Relaxed structures from a DFT study of these cases:
- bis(tert-butylimido)bis(dimethylamido)molybdenum adsorbed on a full inhibitor layer of acetic acid (bound by AcOH + NH2* → C2H3O2* + NH3; 4.3 per nm²) on amorphous Si3N4 with 4.3 NH2 and 4.3 NH per nm²
- the reaction N-H* + Mo(NtBu)2(NMe2)2 → N-Mo(NtBu)2(NMe2)* + HNMe2 (Mo(NtBu)2(NMe2)2 = bis(tert-butylimido)bis(dimethylamido)molybdenum) at a full inhibitor layer of acetic acid (bound by AcOH + NH2* → C2H3O2* + NH3; 4.3 per nm²) on amorphous Si3N4 with 4.3 NH2 and 4.3 NH per nm²
- the reaction [C2H3O2]* + Mo(NtBu)2(NMe2)2 → NMe2* + [C2H3O2]Mo(NtBu)2(NMe2) (Mo(NtBu)2(NMe2)2 = bis(tert-butylimido)bis(dimethylamido)molybdenum) at a full inhibitor layer of acetic acid (bound by AcOH + NH2* → C2H3O2* + NH3; 4.3 per nm²) on amorphous Si3N4 with 4.3 NH2 and 4.3 NH per nm²
- bis(tert-butylimido)bis(dimethylamido)molybdenum adsorbed on a full inhibitor layer of acetic acid (bound by AcOH + NH2* → C2H3O2* + NH3; 4.3 per nm²), less one molecule per cell, on amorphous Si3N4 with 4.3 NH2 and 4.3 NH per nm²
- the reaction N-H* + Mo(NtBu)2(NMe2)2 → N-Mo(NtBu)2(NMe2)* + HNMe2 (Mo(NtBu)2(NMe2)2 = bis(tert-butylimido)bis(dimethylamido)molybdenum) at a full inhibitor layer of acetic acid (bound by AcOH + NH2* → C2H3O2* + NH3; 4.3 per nm²), less one molecule per cell, on amorphous Si3N4 with 4.3 NH2 and 4.3 NH per nm²
- the reaction [C2H3O2]* + Mo(NtBu)2(NMe2)2 → NMe2* + [C2H3O2]Mo(NtBu)2(NMe2) (Mo(NtBu)2(NMe2)2 = bis(tert-butylimido)bis(dimethylamido)molybdenum) at a full inhibitor layer of acetic acid (bound by AcOH + NH2* → C2H3O2* + NH3; 4.3 per nm²), less one molecule per cell, on amorphous Si3N4 with 4.3 NH2 and 4.3 NH per nm²

They can include metastable forms and reference structures, such as a clean host or a free molecule. Learned potentials proposed many of the starting structures, and made any amorphous part.

A slab (C20H62MoN46O8Si31), relaxed in r2SCAN+rVV10 with the first 39 atoms held:
168
Lattice="10.7284 0 0 0.5929 10.8538 0 0 0 30" pbc="T T F"
H 2.188 4.547 6
H 5.754 2.33 6.18
H 10.494 4.261 6.169
H 3.997 7.335 6.398
H 6.981 8.052 6.417
H 3.483 2.948 6.589
H 6.258 10.457 6.727
H 5.228 4.859 6.786
Si 1.007 4.577 6.898
H 1.956 8.568 7.009
H 10.335 1.802 7.178
N 3.734 6.919 7.282
Si 5.192 1.868 7.478
N 3.711 2.662 7.536
N 8.811 6.255 7.483
H 2.967 10.382 7.474
N 5.474 0.144 7.553
H 8.732 0.884 7.606
H 11.187 8.916 7.608
N 0.959 6.191 7.706
Si 7.428 7.49 7.714
N 8.138 0.096 7.828
Si 4.791 5.75 7.882
Si 2.231 7.385 7.867
N 10.335 8.554 8.019
N 1.193 3.546 8.275
Si 10.277 6.88 8.401
N 3.258 10.443 8.433
Si 10.619 2.415 8.501
N 6.178 6.616 8.522
Si 6.697 0.455 8.707
N 6.376 2.136 8.839
Si 2.889 3.427 8.774
Si 9.291 9.658 8.783
Si 8.696 4.95 8.914
N 7.897 8.588 8.904
N 9.094 3.269 8.985
N 3.942 4.813 9.137
N 2.371 7.853 9.543
Si 2.25 0.795 9.61
N 0.531 1.134 9.569
Si 3.463 9.267 9.644
Si 7.492 3.035 9.832
N 9.822 5.95 9.788
N 7.269 4.741 9.881
N 3.081 2.256 9.98
Si 6.621 8.913 10.023
N 4.959 8.651 10.053
Si 6.412 6.197 10.208
N 7.104 10.522 10.331
N 9.654 10.496 10.318
Si 3.933 5.094 10.829
N 3.384 10.568 10.815
Si 10.534 0.233 10.914
N 7.051 7.58 11.046
Si 1.952 7.095 11.134
N 5.005 6.299 11.242
N 2.303 5.356 11.268
N 7.763 2.469 11.459
Si 10.064 5.747 11.455
Si 8.427 10.295 11.493
Si 3.682 2.441 11.582
N 4.683 3.779 11.594
Si 4.66 7.944 11.66
N 0.953 9.663 11.673
N 11.106 7.065 11.804
N 10.558 4.113 11.855
N 4.735 1.234 12.167
N 3.005 8.006 12.199
N 10.479 1.356 12.271
Si 9.415 2.768 12.317
Si 1.484 4.241 12.33
Si 4.34 10.691 12.262
N 8.933 8.828 12.382
Si 6.44 1.701 12.457
N 2.242 2.686 12.538
H 4.924 4.089 12.534
N 8.717 5.992 12.462
Si 7.92 7.46 12.461
Si 10.629 8.575 12.54
N 5.266 9.275 12.626
N 7.385 0.356 12.863
Si 2.069 9.348 12.992
Si 1.28 1.393 13.166
H 8.516 5.323 13.193
N 2.919 10.841 13.342
H 5.492 9.146 13.604
H 7.677 10.617 13.622
O 6.214 2.699 13.814
N 8.934 3.092 13.914
O 1.556 4.869 13.912
O 3.793 5.129 13.943
O 6.983 7.502 13.872
N 0.776 8.834 14.04
H 8.072 3.578 14.105
C 2.723 5.135 14.524
O 6.995 5.342 14.521
H 10.305 6.786 14.482
H 9.652 3.306 14.59
H 10.045 10.81 14.617
O 0.701 1.844 14.672
C 6.678 6.491 14.709
H 8.766 8.928 14.719
C 5.915 2.132 14.988
H 3.252 2.704 14.954
O 5.678 0.946 15.1
H 7.719 10.18 15.433
H 10.301 5.351 15.495
C 10.093 6.429 15.484
C 8.653 9.625 15.54
H 3.042 1.081 15.552
H 4.912 7.265 15.569
N 9.813 10.543 15.575
H 8.35 1.591 15.674
H 9.017 6.549 15.698
C 2.813 2.124 15.769
C 1.34 2.305 15.765
H 5.29 3.942 15.899
C 5.91 6.96 15.895
C 2.595 5.432 15.97
H 4.801 9.494 15.965
C 5.926 3.089 16.134
H 2.176 6.439 16.076
C 8.881 0.907 16.334
H 6.935 3.487 16.261
H 6.391 7.83 16.341
Mo 0.601 9.065 16.301
H 3.571 5.372 16.444
H 1.889 4.763 16.456
N 10.904 7.109 16.465
H 8.607 9.077 16.482
N 2.336 9.367 16.514
H 5.822 6.16 16.624
H 9.775 1.4 16.699
H 3.229 2.435 16.723
O 0.7 2.814 16.656
H 4.162 0.15 16.848
H 5.603 2.58 17.038
C 4.673 9.928 16.955
H 8.243 0.627 17.167
H 10.886 5.366 17.632
H 3.797 7.393 17.618
C 3.33 9.517 17.573
H 5.499 9.603 17.595
C 10.766 6.452 17.743
N 10.682 9.414 17.914
H 2.07 0.669 18.084
H 9.768 6.622 18.184
C 3.487 8.178 18.305
H 8.007 10.048 18.442
H 0.783 6.804 18.451
C 2.914 10.586 18.584
H 2.538 7.883 18.755
H 8.36 8.339 18.755
H 9.201 0.975 18.921
H 4.235 8.264 19.098
C 8.527 9.358 19.109
H 2.046 10.256 19.145
C 10.034 9.665 19.183
H 3.731 10.771 19.286
C 9.627 0.274 19.633
H 10.678 0.522 19.759
H 10.409 7.715 20.093
H 8.082 9.453 20.101
C 10.647 8.762 20.27
H 1.003 8.871 20.311
H 9.124 0.413 20.593
H 10.239 9.047 21.242

A slab (C18H55MoN45O8Si31), relaxed in r2SCAN+rVV10 with the first 39 atoms held:
158
Lattice="10.7284 0 0 0.5929 10.8538 0 0 0 30" pbc="T T F"
H 2.188 4.547 6
H 5.754 2.33 6.18
H 10.494 4.261 6.169
H 3.997 7.335 6.398
H 6.981 8.052 6.417
H 3.483 2.948 6.589
H 6.258 10.457 6.727
H 5.228 4.859 6.786
Si 1.007 4.577 6.898
H 1.956 8.568 7.009
H 10.335 1.802 7.178
N 3.734 6.919 7.282
Si 5.192 1.868 7.478
N 3.711 2.662 7.536
N 8.811 6.255 7.483
H 2.967 10.382 7.474
N 5.474 0.144 7.553
H 8.732 0.884 7.606
H 11.187 8.916 7.608
N 0.959 6.191 7.706
Si 7.428 7.49 7.714
N 8.138 0.096 7.828
Si 4.791 5.75 7.882
Si 2.231 7.385 7.867
N 10.335 8.554 8.019
N 1.193 3.546 8.275
Si 10.277 6.88 8.401
N 3.258 10.443 8.433
Si 10.619 2.415 8.501
N 6.178 6.616 8.522
Si 6.697 0.455 8.707
N 6.376 2.136 8.839
Si 2.889 3.427 8.774
Si 9.291 9.658 8.783
Si 8.696 4.95 8.914
N 7.897 8.588 8.904
N 9.094 3.269 8.985
N 3.942 4.813 9.137
N 2.371 7.853 9.543
Si 2.25 0.794 9.612
N 0.531 1.13 9.56
Si 3.473 9.264 9.638
Si 7.488 3.035 9.836
N 9.808 5.957 9.79
N 7.272 4.744 9.886
N 3.073 2.26 9.987
N 4.971 8.644 10.025
Si 6.631 8.922 10.029
Si 6.422 6.201 10.211
N 7.112 10.529 10.343
N 9.652 10.49 10.317
Si 3.94 5.09 10.83
N 3.388 10.561 10.816
Si 10.523 0.25 10.903
Si 1.964 7.075 11.112
N 7.051 7.59 11.068
N 5.015 6.294 11.242
N 2.309 5.345 11.272
N 7.746 2.468 11.463
Si 10.049 5.747 11.458
Si 8.436 10.296 11.511
Si 3.671 2.449 11.593
N 4.681 3.78 11.601
Si 4.691 7.946 11.638
N 0.952 9.678 11.664
N 10.547 4.111 11.828
N 0.386 7.06 11.765
N 4.73 1.244 12.165
N 10.467 1.369 12.249
N 3.027 7.999 12.158
Si 9.401 2.781 12.316
Si 1.463 4.238 12.327
Si 4.344 10.705 12.266
N 8.962 8.836 12.398
Si 6.431 1.691 12.469
H 4.93 4.088 12.539
N 8.729 6.004 12.507
Si 7.938 7.476 12.487
Si 10.643 8.558 12.489
N 2.231 2.689 12.555
N 5.247 9.288 12.606
N 7.373 0.346 12.874
Si 2.118 9.344 12.907
Si 1.253 1.394 13.168
H 8.569 5.304 13.231
N 2.907 10.841 13.341
H 5.7 9.214 13.504
H 7.906 10.7 13.748
O 6.224 2.673 13.834
N 8.94 3.267 13.874
O 1.463 4.88 13.912
O 6.991 7.627 13.86
O 3.701 5.04 13.98
N 0.879 8.712 13.962
H 7.984 3.236 14.181
C 2.624 5.093 14.546
O 0.632 1.836 14.647
H 9.599 3.191 14.636
O 6.807 5.529 14.645
C 6.44 6.675 14.649
H 4.445 7.317 14.879
C 5.745 2.148 14.983
O 5.403 0.991 15.079
H 9.163 7.104 15.076
H 3.141 2.674 15.196
C 5.35 7.248 15.489
H 7.627 9.615 15.536
H 8.288 1.108 15.596
H 9.411 5.451 15.624
H 2.856 1.067 15.79
C 1.147 2.333 15.783
H 5.126 4.014 15.753
H 5.61 8.253 15.813
C 2.607 2.113 15.966
C 2.504 5.376 16.003
C 9.366 6.494 15.959
Mo 0.553 8.615 15.955
C 5.709 3.155 16.084
H 2.468 6.457 16.159
H 6.715 3.536 16.26
H 5.143 6.604 16.34
H 1.604 4.941 16.419
H 3.39 4.996 16.509
N 10.045 9.731 16.471
O 0.422 2.908 16.56
H 8.515 6.6 16.649
N 10.612 6.888 16.577
C 7.652 9.692 16.624
C 8.347 1.009 16.682
H 4.218 10.249 16.696
N 2.019 8.827 16.915
H 9.27 1.489 17.008
H 2.921 2.432 16.955
H 5.306 2.705 16.987
H 7.619 8.68 17.034
H 6.769 10.243 16.951
H 7.501 1.522 17.141
C 8.931 10.392 17.092
H 1.256 0.567 17.584
H 4.701 8.819 17.613
C 4.14 9.752 17.663
H 10.659 5.16 17.765
C 10.799 6.244 17.858
C 2.682 9.466 18.037
H 1.069 6.439 18.242
H 4.61 10.386 18.42
C 1.959 10.751 18.433
H 10.066 6.612 18.593
C 9.001 10.284 18.621
H 0.963 10.514 18.797
H 3.122 7.544 18.949
H 9.165 9.247 18.922
H 9.207 0.049 19.026
H 8.058 10.627 19.055
H 1.915 0.416 19.223
C 2.661 8.495 19.224
H 1.637 8.308 19.55
H 3.221 8.919 20.061

A slab (C8H32N42O8Si31), relaxed in r2SCAN+rVV10 with the first 39 atoms held:
121
Lattice="10.7284 0 0 0.5929 10.8538 0 0 0 25" pbc="T T F"
H 2.188 4.547 6
H 5.754 2.33 6.18
H 10.494 4.261 6.169
H 3.997 7.335 6.398
H 6.981 8.052 6.418
H 3.483 2.948 6.589
H 6.258 10.457 6.727
H 5.228 4.859 6.786
Si 1.007 4.577 6.898
H 1.956 8.568 7.009
H 10.335 1.802 7.179
N 3.734 6.919 7.282
Si 5.192 1.868 7.478
N 3.711 2.662 7.536
N 8.811 6.255 7.483
H 2.967 10.382 7.474
N 5.474 0.144 7.553
H 8.732 0.884 7.606
H 11.187 8.916 7.608
N 0.959 6.191 7.706
Si 7.428 7.49 7.714
N 8.138 0.096 7.828
Si 4.791 5.75 7.882
Si 2.231 7.385 7.867
N 10.335 8.554 8.019
N 1.193 3.546 8.275
Si 10.277 6.88 8.401
N 3.258 10.443 8.433
Si 10.619 2.415 8.501
N 6.178 6.616 8.522
Si 6.697 0.455 8.707
N 6.376 2.136 8.839
Si 2.889 3.427 8.774
Si 9.291 9.658 8.783
Si 8.696 4.95 8.914
N 7.897 8.588 8.904
N 9.094 3.269 8.985
N 3.942 4.813 9.137
N 2.371 7.853 9.543
Si 2.259 0.797 9.617
N 0.539 1.146 9.574
Si 3.477 9.263 9.64
Si 7.493 3.032 9.836
N 9.802 5.959 9.779
N 7.271 4.74 9.886
N 3.089 2.262 9.989
N 4.976 8.648 10.031
Si 6.635 8.92 10.033
Si 6.42 6.199 10.214
N 7.107 10.53 10.342
N 9.649 10.521 10.314
Si 3.934 5.087 10.829
N 3.403 10.563 10.815
Si 10.522 0.271 10.913
Si 1.966 7.068 11.106
N 7.032 7.592 11.085
N 5.008 6.289 11.234
N 2.307 5.339 11.282
Si 10.034 5.747 11.44
N 7.759 2.459 11.462
Si 8.432 10.317 11.506
Si 3.664 2.45 11.609
N 4.658 3.793 11.643
Si 4.704 7.94 11.639
N 0.948 9.688 11.641
N 11.106 7.054 11.734
N 10.526 4.104 11.784
N 3.033 7.994 12.143
N 4.738 1.252 12.184
N 10.468 1.368 12.29
Si 9.414 2.792 12.297
Si 1.44 4.225 12.311
Si 4.358 10.704 12.269
Si 10.634 8.555 12.442
N 8.954 8.845 12.366
Si 6.439 1.712 12.485
N 2.218 2.692 12.547
N 8.71 6.002 12.482
Si 7.933 7.486 12.501
H 4.889 4.104 12.584
N 5.264 9.281 12.62
N 7.394 0.37 12.89
Si 2.13 9.35 12.858
Si 1.273 1.401 13.218
H 8.584 5.294 13.204
N 2.918 10.833 13.329
H 5.505 9.138 13.592
H 7.777 10.659 13.702
O 6.255 2.716 13.836
N 9.008 3.351 13.862
O 1.271 4.886 13.86
O 6.951 7.498 13.87
N 0.87 8.749 13.881
O 3.458 5.07 14.332
H 8.29 2.933 14.428
H 9.761 3.722 14.426
H 0.96 8.023 14.577
H 9.357 0.506 14.653
O 0.918 1.922 14.746
C 2.298 5.117 14.691
C 5.808 2.185 15.003
O 5.599 1.002 15.14
C 7.46 7.325 15.114
O 8.646 7.262 15.325
C 9.888 0.507 15.609
H 11.115 10.473 15.591
C 10.717 1.74 15.717
H 4.926 3.975 15.712
H 5.59 6.569 15.804
C 5.643 3.227 16.06
C 1.838 5.398 16.083
H 0.999 6.095 16.081
C 6.377 7.243 16.144
H 6.596 3.74 16.216
H 5.929 8.233 16.261
H 9.184 0.459 16.436
H 1.451 4.462 16.501
O 10.623 2.564 16.591
H 2.657 5.772 16.692
H 5.307 2.77 16.985
H 6.789 6.924 17.097

A slab (C20H62MoN46O8Si31), relaxed in r2SCAN+rVV10 with the first 39 atoms held:
168
Lattice="10.7284 0 0 0.5929 10.8538 0 0 0 30" pbc="T T F"
H 2.188 4.547 6
H 5.754 2.33 6.18
H 10.494 4.261 6.169
H 3.997 7.335 6.398
H 6.981 8.052 6.418
H 3.483 2.948 6.589
H 6.258 10.457 6.727
H 5.228 4.859 6.786
Si 1.007 4.577 6.898
H 1.956 8.568 7.009
H 10.335 1.802 7.178
N 3.734 6.919 7.282
Si 5.192 1.868 7.478
N 3.711 2.662 7.536
N 8.811 6.255 7.483
H 2.967 10.382 7.474
N 5.474 0.144 7.553
H 8.732 0.884 7.606
H 11.187 8.916 7.608
N 0.959 6.191 7.706
Si 7.428 7.49 7.714
N 8.138 0.096 7.828
Si 4.791 5.75 7.882
Si 2.231 7.385 7.867
N 10.335 8.554 8.019
N 1.193 3.546 8.275
Si 10.277 6.88 8.401
N 3.258 10.443 8.433
Si 10.619 2.415 8.501
N 6.178 6.616 8.522
Si 6.697 0.455 8.707
N 6.376 2.136 8.839
Si 2.889 3.427 8.774
Si 9.291 9.658 8.783
Si 8.696 4.95 8.914
N 7.897 8.588 8.904
N 9.094 3.269 8.985
N 3.942 4.813 9.137
N 2.371 7.853 9.543
Si 2.257 0.795 9.616
N 0.537 1.143 9.569
Si 3.482 9.262 9.634
Si 7.49 3.032 9.837
N 9.798 5.961 9.785
N 7.272 4.74 9.888
N 3.081 2.264 9.994
N 4.978 8.637 10.025
Si 6.638 8.915 10.038
Si 6.423 6.199 10.213
N 7.106 10.528 10.343
N 9.646 10.517 10.317
Si 3.936 5.091 10.829
N 3.41 10.56 10.808
Si 10.52 0.275 10.911
Si 1.964 7.071 11.102
N 7.056 7.581 11.077
N 5.013 6.291 11.242
N 2.306 5.342 11.271
Si 10.034 5.746 11.448
N 7.748 2.462 11.466
Si 8.43 10.318 11.51
Si 3.662 2.453 11.611
N 4.661 3.794 11.636
Si 4.693 7.943 11.636
N 0.954 9.688 11.627
N 11.107 7.059 11.733
N 10.527 4.101 11.784
N 4.736 1.255 12.185
N 3.027 7.995 12.15
N 10.467 1.369 12.28
Si 9.406 2.786 12.306
Si 1.438 4.226 12.299
Si 4.359 10.705 12.262
Si 10.638 8.563 12.428
N 8.955 8.847 12.377
Si 6.436 1.708 12.486
N 8.732 6.009 12.522
Si 7.939 7.479 12.505
N 2.226 2.705 12.563
H 4.903 4.106 12.574
N 5.269 9.283 12.598
N 7.384 0.365 12.893
Si 2.131 9.368 12.855
Si 1.259 1.416 13.234
H 8.628 5.324 13.275
N 2.933 10.836 13.318
H 5.597 9.166 13.546
H 7.802 10.668 13.721
O 6.229 2.706 13.845
O 1.296 4.958 13.832
N 8.984 3.334 13.86
O 6.977 7.598 13.875
N 0.854 8.789 13.881
O 3.49 5.237 14.204
H 8.142 3.059 14.333
H 9.764 3.442 14.496
C 2.331 5.369 14.556
H 0.949 8.11 14.623
N 0.823 1.873 14.831
H 9.756 0.783 14.867
C 5.751 2.194 15.005
C 6.804 6.815 14.962
O 5.564 1.009 15.169
H 2.674 2.812 15.159
O 7.516 5.881 15.236
H 4.723 7.05 15.181
H 9.463 9.263 15.315
C 10.567 1.064 15.54
H 4.828 4.001 15.625
C 1.932 2.227 15.704
C 5.624 7.269 15.762
H 0.29 0.15 15.948
C 1.927 5.968 15.866
H 0.875 6.241 15.9
H 5.668 8.347 15.932
C 5.522 3.258 16.028
H 2.438 1.337 16.11
H 2.555 6.823 16.113
H 6.456 3.792 16.218
H 8.484 8.204 16.323
C 8.979 9.174 16.294
H 10.145 1.629 16.38
H 8.269 9.988 16.425
H 1.565 2.824 16.547
H 2.104 5.22 16.643
H 5.578 6.733 16.705
H 5.134 2.817 16.943
C 10.042 9.22 17.341
O 10.814 8.163 17.433
H 4.228 10.789 17.684
H 3.957 5.306 17.988
O 10.235 10.181 18.091
H 4.24 9.083 18.175
H 1.846 1.384 18.499
C 3.971 10.089 18.489
H 1.584 4.743 18.828
N 2.55 10.161 18.784
C 4.21 5.61 19.005
H 4.979 6.383 18.953
N 2.438 7.269 19.005
Mo 1.346 8.644 18.994
C 1.569 0.631 19.246
H 0.493 0.685 19.398
H 4.57 10.361 19.37
H 4.626 4.748 19.532
C 2.975 6.142 19.74
C 1.898 5.054 19.826
H 2.084 0.88 20.184
H 2.283 4.181 20.357
H 1.023 5.434 20.355
N 0.509 8.75 20.512
H 8.648 9.207 20.888
C 3.373 6.599 21.147
H 4.128 7.387 21.088
H 9.57 10.685 21.166
H 9.587 6.965 21.622
C 9.32 9.71 21.584
H 3.784 5.764 21.719
H 2.504 6.996 21.672
C 10.592 8.877 21.788
C 10.229 7.491 22.331
H 1.071 10.581 22.36
H 0.397 6.892 22.494
H 8.803 9.85 22.536
C 0.817 9.595 22.75
H 1.738 9.024 22.873
H 9.698 7.583 23.281
H 11.075 9.715 23.729

A slab (C8H35N43O6Si31), relaxed in r2SCAN+rVV10 with the first 39 atoms held:
123
Lattice="10.7284 0 0 0.5929 10.8538 0 0 0 30" pbc="T T F"
H 2.188 4.547 6
H 5.754 2.33 6.18
H 10.494 4.261 6.169
H 3.997 7.335 6.398
H 6.981 8.052 6.417
H 3.483 2.948 6.589
H 6.258 10.457 6.727
H 5.228 4.859 6.786
Si 1.007 4.577 6.898
H 1.956 8.568 7.009
H 10.335 1.802 7.178
N 3.734 6.919 7.282
Si 5.192 1.868 7.478
N 3.711 2.662 7.536
N 8.811 6.255 7.483
H 2.967 10.382 7.474
N 5.474 0.144 7.553
H 8.732 0.884 7.606
H 11.187 8.916 7.608
N 0.959 6.191 7.706
Si 7.428 7.49 7.714
N 8.138 0.096 7.828
Si 4.791 5.75 7.882
Si 2.231 7.385 7.867
N 10.335 8.554 8.019
N 1.193 3.546 8.275
Si 10.277 6.88 8.401
N 3.258 10.443 8.433
Si 10.619 2.415 8.501
N 6.178 6.616 8.522
Si 6.697 0.455 8.707
N 6.376 2.136 8.839
Si 2.889 3.427 8.774
Si 9.291 9.658 8.783
Si 8.696 4.95 8.914
N 7.897 8.588 8.904
N 9.094 3.269 8.985
N 3.942 4.813 9.137
N 2.371 7.853 9.543
Si 2.257 0.795 9.616
N 0.536 1.142 9.567
Si 3.482 9.261 9.635
Si 7.492 3.033 9.833
N 9.801 5.959 9.783
N 7.271 4.74 9.885
N 3.075 2.267 9.998
N 4.979 8.639 10.027
Si 6.639 8.916 10.038
Si 6.423 6.199 10.213
N 7.105 10.529 10.344
N 9.644 10.516 10.318
Si 3.934 5.091 10.828
N 3.411 10.56 10.807
Si 10.519 0.274 10.908
Si 1.964 7.073 11.105
N 7.051 7.583 11.079
N 5.011 6.29 11.238
N 2.306 5.343 11.28
Si 10.034 5.75 11.446
N 7.756 2.46 11.456
Si 8.427 10.321 11.514
Si 3.657 2.453 11.617
N 4.657 3.793 11.635
Si 4.698 7.941 11.637
N 0.954 9.689 11.626
N 11.105 7.062 11.736
N 10.529 4.109 11.799
N 4.736 1.256 12.187
N 3.03 7.994 12.151
N 10.467 1.37 12.276
Si 9.41 2.786 12.299
Si 1.442 4.228 12.312
Si 4.362 10.703 12.26
Si 10.633 8.568 12.432
N 8.948 8.849 12.38
Si 6.436 1.718 12.476
N 8.721 6.003 12.504
Si 7.933 7.479 12.508
N 2.224 2.704 12.578
H 4.909 4.106 12.569
N 5.276 9.281 12.601
N 7.386 0.378 12.895
Si 2.132 9.366 12.853
Si 1.256 1.407 13.241
H 8.643 5.326 13.266
N 2.937 10.832 13.316
H 5.553 9.147 13.564
H 7.796 10.678 13.72
O 6.246 2.753 13.806
N 8.992 3.339 13.865
O 1.311 4.961 13.853
O 6.942 7.528 13.866
N 0.855 8.789 13.879
O 3.51 5.196 14.229
H 8.26 2.887 14.385
H 9.808 3.473 14.453
C 2.354 5.348 14.577
H 0.941 8.091 14.602
H 9.718 0.76 14.801
N 0.798 1.832 14.84
C 5.807 2.276 14.993
C 7.103 6.944 15.077
O 5.598 1.102 15.192
H 2.662 2.723 15.221
O 8.114 6.386 15.421
H 5.053 6.529 15.405
C 10.49 1.058 15.511
H 4.891 4.072 15.635
C 1.881 2.175 15.751
C 1.972 5.977 15.887
C 5.859 7.079 15.9
H 0.167 0.146 15.971
C 5.647 3.371 15.998
H 0.896 6.09 15.99
H 2.473 6.943 15.978
H 5.557 8.128 15.952
H 6.58 3.935 16.081
H 2.343 1.284 16.199
H 10.027 1.661 16.302
H 1.5 2.806 16.562
H 2.35 5.348 16.695
H 6.026 6.688 16.9
H 5.359 2.957 16.96
